Relaxed structures: I4/mmm La2BiO2(101) on F-43m GaP(100)

3 cells of La2BiO2(101) on 6 of GaP(100), with [1-1-1] along [01-1]; the film is strained by +2.3% and −3.2% in the plane and +0.7% along its normal. The learned potential PET-MAD placed the film on the substrate, for up to three pairs of terminations. DFT then relaxed up to 6 Å on each side of the interface, with the rest of the substrate held and the rest of the film rigid, and the same atoms of each slab alone.

The strained slab of I4/mmm La2BiO2(101) alone (9 Bi, 18 La and 18 O atoms), relaxed in r2SCAN+rVV10:
45
Lattice="0 7.6854 0 -11.5282 -3.8427 0 0 0 23.04" pbc="T T F"
O -11.51 -1.863 6.566
O -3.82 3.258 6.566
O -7.668 4.54 6.565
La -2.227 1.647 6.973
La -6.069 2.933 6.966
La -9.915 4.213 6.969
La -7.133 -1.466 8.225
La -10.976 -0.183 8.227
La -3.288 4.937 8.226
O -9.41 -1.911 8.494
O -1.723 3.211 8.497
O -5.563 4.499 8.49
Bi -4.533 0.573 9.24
Bi -8.347 1.84 9.238
Bi -0.675 6.967 9.234
O -7.335 -2.061 10.431
O -11.177 -0.777 10.431
O -3.49 4.348 10.431
La -9.616 -2.508 10.87
La -1.932 2.615 10.872
La -5.774 3.896 10.869
La -6.774 -0.309 12.044
La -10.617 0.972 12.044
La -2.932 6.095 12.044
O -9.045 -0.771 12.308
O -1.359 4.353 12.308
O -5.202 5.634 12.308
Bi -0.379 0.441 13.566
Bi -4.222 1.722 13.566
Bi -8.065 3.002 13.566
O -6.954 -0.882 14.302
O -10.797 0.399 14.302
O -3.111 5.522 14.302
La -9.24 -1.38 14.643
La -1.554 3.744 14.643
La -5.397 5.025 14.643
La -2.723 -0.849 16.185
La -6.565 0.432 16.185
La -10.408 1.713 16.185
O -4.96 -1.178 16.356
O -8.803 0.103 16.356
O -1.118 5.227 16.356
Bi -0.116 1.19 16.488
Bi -3.959 2.471 16.488
Bi -7.802 3.751 16.488

The interface (9 Bi, 42 Ga, 18 La, 18 O and 42 P atoms), relaxed in r2SCAN+rVV10:
129
Lattice="0 7.6854 0 -11.5282 -3.8427 0 0 0 43.2" pbc="T T F"
Ga -9.606 -1.92 6.864
Ga -5.764 1.923 6.864
Ga -1.921 5.766 6.864
P -5.759 -0.251 6.995
P -9.603 0.254 6.995
P -1.918 0.254 6.995
P -9.601 3.591 6.995
P -1.916 3.591 6.995
P -5.761 4.096 6.995
Ga -11.525 -0.002 8.442
Ga -7.68 -0.001 8.441
Ga -3.84 -0.002 8.442
Ga -11.523 3.842 8.441
Ga -7.683 3.841 8.442
Ga -3.838 3.842 8.441
P -11.521 -1.923 9.827
P -7.687 -1.923 9.825
P -7.679 1.92 9.827
P -3.845 1.92 9.825
P -3.836 5.762 9.827
P -0.002 5.763 9.825
Ga -9.602 -1.922 11.181
Ga -5.763 -1.921 11.174
Ga -9.605 1.922 11.174
Ga -5.759 1.921 11.181
Ga -1.92 1.922 11.174
Ga -1.917 5.763 11.181
P -9.607 0 12.534
P -5.764 0 12.534
P -1.921 0 12.534
P -9.607 3.843 12.534
P -5.764 3.843 12.534
P -1.921 3.843 12.534
Ga -7.685 0 13.893
Ga -3.843 0 13.893
Ga 0 0 13.893
Ga -7.685 3.843 13.893
Ga -3.843 3.843 13.893
Ga 0 3.843 13.893
P -7.685 -1.921 15.252
P -7.685 1.921 15.252
P -3.843 1.921 15.252
P 0 1.921 15.252
P -3.843 5.764 15.252
P 0 5.764 15.252
Ga -9.607 -1.921 16.61
Ga -5.764 -1.921 16.61
Ga -9.607 1.921 16.61
Ga -5.764 1.921 16.61
Ga -1.921 1.921 16.61
Ga -1.921 5.764 16.61
P -9.607 0 17.969
P -5.764 0 17.969
P -1.921 0 17.969
P -9.607 3.843 17.969
P -5.764 3.843 17.969
P -1.921 3.843 17.969
Ga -7.686 -0.022 19.34
Ga -3.842 0.008 19.343
Ga -7.69 3.845 19.285
Ga -3.833 3.839 19.339
Ga -0.009 7.68 19.331
Ga -11.523 0.008 19.352
P -7.698 1.949 20.64
P -7.692 -1.974 20.684
P -11.512 1.941 20.727
P -3.856 1.926 20.726
P -0.036 1.908 20.692
P -3.791 5.767 20.699
Ga -9.644 -2.071 22.027
Ga -5.83 2.104 22.03
Ga -5.739 5.615 22.003
Ga -1.935 1.941 22.118
Ga -9.553 2.05 22.061
Ga -1.883 5.768 22.139
P -9.467 -0.043 23.229
P -5.921 0.012 23.213
P -1.74 0.055 23.547
P -2.102 3.86 23.54
P -9.702 3.832 23.591
P -5.507 3.851 23.565
Ga -3.881 -0.286 24.138
Ga -11.467 0.09 24.227
Ga -7.575 4.275 24.464
Bi -7.664 -0.578 25.141
O -7.526 3.62 26.322
Bi -4.62 -1.483 26.387
Bi -0.989 5.092 26.399
O -11.248 -2.717 26.597
O -3.674 2.233 26.649
La -1.971 0.72 26.727
La -5.853 1.926 26.708
La -9.838 3.252 26.714
La -10.817 -1.209 28.267
La -3.208 3.793 28.313
La -7.016 5.135 28.269
O -9.255 -3.032 28.53
O -1.555 2.097 28.619
O -5.529 3.34 28.561
Bi -8.143 0.764 29.391
Bi -0.462 5.913 29.438
Bi -4.329 -0.469 29.505
O -11.004 -1.866 30.556
O -3.374 3.219 30.605
O -7.193 4.541 30.55
La -9.47 4.054 30.84
La -1.779 1.486 30.859
La -5.675 2.745 30.871
La -6.622 -1.409 32.024
La -10.465 -0.128 32.024
La -2.779 4.995 32.024
O -8.906 -1.872 32.451
O -1.221 3.251 32.451
O -5.063 4.532 32.451
Bi -4.024 0.712 33.779
Bi -7.866 1.993 33.779
Bi -0.181 7.116 33.779
O -6.821 -1.982 34.398
O -10.664 -0.701 34.398
O -2.979 4.423 34.398
La -9.102 -2.43 34.669
La -1.416 2.693 34.669
La -5.259 3.974 34.669
La -6.334 -0.46 35.944
La -10.177 0.821 35.944
La -2.491 5.945 35.944
O -8.575 -0.782 36.364
O -0.89 4.341 36.364
O -4.732 5.622 36.364

The strained slab of I4/mmm La2BiO2(101) alone (9 Bi, 18 La and 18 O atoms), relaxed in r2SCAN+rVV10:
45
Lattice="0 7.6854 0 -11.5282 -3.8427 0 0 0 23.04" pbc="T T F"
Bi -1.171 5.27 6.389
Bi -4.26 6.237 6.439
Bi -8.459 -0.018 6.565
O -11.236 -2.744 6.682
La -1.956 0.909 6.72
O -3.682 2.35 6.701
O -7.493 3.592 6.737
La -5.889 1.979 6.921
La -9.731 3.249 6.954
La -10.842 -1.248 8.408
La -6.999 5.139 8.379
La -3.211 3.78 8.483
O -1.599 2.058 8.731
O -9.291 -3.054 8.767
O -5.49 3.304 8.79
Bi -4.287 -0.527 9.515
Bi -0.582 5.93 9.527
Bi -8.197 0.778 9.594
O -11.043 -1.883 10.734
O -7.203 4.528 10.731
O -3.377 3.18 10.787
La -1.793 1.451 11.002
La -5.678 2.742 11.034
La -9.491 4.039 10.999
La -6.642 -1.444 12.183
La -10.485 -0.163 12.183
La -2.799 4.961 12.183
O -8.926 -1.907 12.61
O -1.241 3.217 12.61
O -5.084 4.498 12.61
Bi -4.044 0.678 13.938
Bi -7.887 1.958 13.938
Bi -0.201 7.082 13.938
O -6.841 -2.016 14.557
O -10.684 -0.735 14.557
O -2.999 4.389 14.557
La -9.122 -2.465 14.828
La -1.437 2.659 14.828
La -5.279 3.94 14.828
La -6.354 -0.494 16.103
La -10.197 0.787 16.103
La -2.512 5.911 16.103
O -8.595 -0.817 16.523
O -0.91 4.307 16.523
O -4.753 5.588 16.523

The interface (9 Bi, 42 Ga, 18 La, 18 O and 42 P atoms), relaxed in r2SCAN+rVV10:
129
Lattice="0 7.6854 0 -11.5282 -3.8427 0 0 0 43.2" pbc="T T F"
P -5.761 -0.011 6.517
P -9.604 3.831 6.517
P -1.919 3.831 6.517
Ga -7.219 -0.002 8.21
Ga -4.31 -0.001 8.214
Ga -11.062 3.841 8.21
Ga -8.153 3.842 8.214
Ga -3.376 3.841 8.21
Ga -0.467 3.842 8.214
P -11.526 -1.923 9.492
P -7.686 -1.921 9.492
P -7.683 1.92 9.492
P -3.843 1.922 9.492
P -3.841 5.763 9.492
P 0 5.765 9.492
Ga -9.606 -1.896 10.872
Ga -9.606 1.894 10.87
Ga -5.763 1.947 10.872
Ga -1.92 1.894 10.87
Ga -5.763 5.737 10.87
Ga -1.92 5.79 10.872
P -9.608 -0.001 12.241
P -5.765 -0.001 12.214
P -1.922 -0.001 12.241
P -9.608 3.842 12.214
P -5.765 3.842 12.241
P -1.922 3.842 12.214
Ga -7.685 0 13.58
Ga -3.843 0 13.58
Ga 0 0 13.58
Ga -7.685 3.843 13.58
Ga -3.843 3.843 13.58
Ga 0 3.843 13.58
P -7.685 -1.921 14.939
P -7.685 1.921 14.939
P -3.843 1.921 14.939
P 0 1.921 14.939
P -3.843 5.764 14.939
P 0 5.764 14.939
Ga -9.607 -1.921 16.298
Ga -5.764 -1.921 16.298
Ga -9.607 1.921 16.298
Ga -5.764 1.921 16.298
Ga -1.921 1.921 16.298
Ga -1.921 5.764 16.298
P -9.607 0 17.656
P -5.764 0 17.656
P -1.921 0 17.656
P -9.607 3.843 17.656
P -5.764 3.843 17.656
P -1.921 3.843 17.656
Ga -7.685 0 19.015
Ga -3.843 0 19.015
Ga 0 0 19.015
Ga -7.685 3.843 19.015
Ga -3.843 3.843 19.015
Ga 0 3.843 19.015
P -7.718 -1.913 20.342
P -11.49 1.935 20.395
P -7.7 1.921 20.379
P -3.861 1.894 20.393
P -0.011 1.91 20.4
P -3.806 5.781 20.353
Ga -5.763 5.748 21.632
Ga -1.886 5.829 21.731
Ga -9.607 -1.892 21.759
Ga -5.793 1.836 21.759
Ga -1.947 1.811 21.761
Ga -9.588 2.033 21.806
P -5.916 3.837 22.955
P -2 3.833 22.99
P -5.832 -0.122 23.104
P -9.482 0.076 23.106
P -9.495 3.958 23.214
P -1.803 -0.042 23.318
Ga -11.526 -0.22 24.084
Ga -4.008 4.027 24.167
Ga -3.875 -0.58 24.297
Ga -11.252 -3.37 24.73
Ga -7.546 4.39 24.72
Ga -7.665 -0.383 24.763
P -6.837 2.106 25.317
P -4.13 5.396 25.947
P -0.125 2.504 25.985
O -11.053 3.13 26.22
O -3.278 0.755 26.738
La -9.469 1.547 26.993
O -7.196 1.929 26.983
La -1.746 6.808 27.114
La -5.458 0.263 27.23
La -2.641 2.534 28.163
La -6.523 3.879 28.24
La -10.342 -2.571 28.32
O -4.948 2.173 28.543
O -8.885 3.342 28.474
O -1.097 0.759 28.609
Bi -7.81 -0.54 29.613
Bi -0.086 4.606 29.555
Bi -3.942 5.909 29.713
O -2.876 1.996 30.491
O -6.75 3.276 30.474
O -10.572 -3.171 30.555
La -5.149 1.55 30.85
La -1.348 0.235 30.903
La -9.017 2.788 30.862
La -10.052 -1.48 32.183
La -2.367 3.644 32.183
La -6.209 4.925 32.183
O -0.794 1.902 32.448
O -4.637 3.182 32.448
O -8.48 4.463 32.448
Bi -3.657 -0.73 33.706
Bi -7.5 0.551 33.706
Bi -11.342 1.832 33.706
O -10.232 -2.053 34.441
O -2.546 3.071 34.441
O -6.389 4.352 34.441
La -0.989 1.292 34.783
La -4.832 2.573 34.783
La -8.675 3.854 34.783
La -9.843 -0.738 36.325
La -2.157 4.385 36.325
La -6 5.666 36.325
O -8.238 -2.349 36.496
O -0.552 2.775 36.496
O -4.395 4.056 36.496
Bi -3.394 0.019 36.627
Bi -7.237 1.3 36.627
Bi -11.079 2.581 36.627
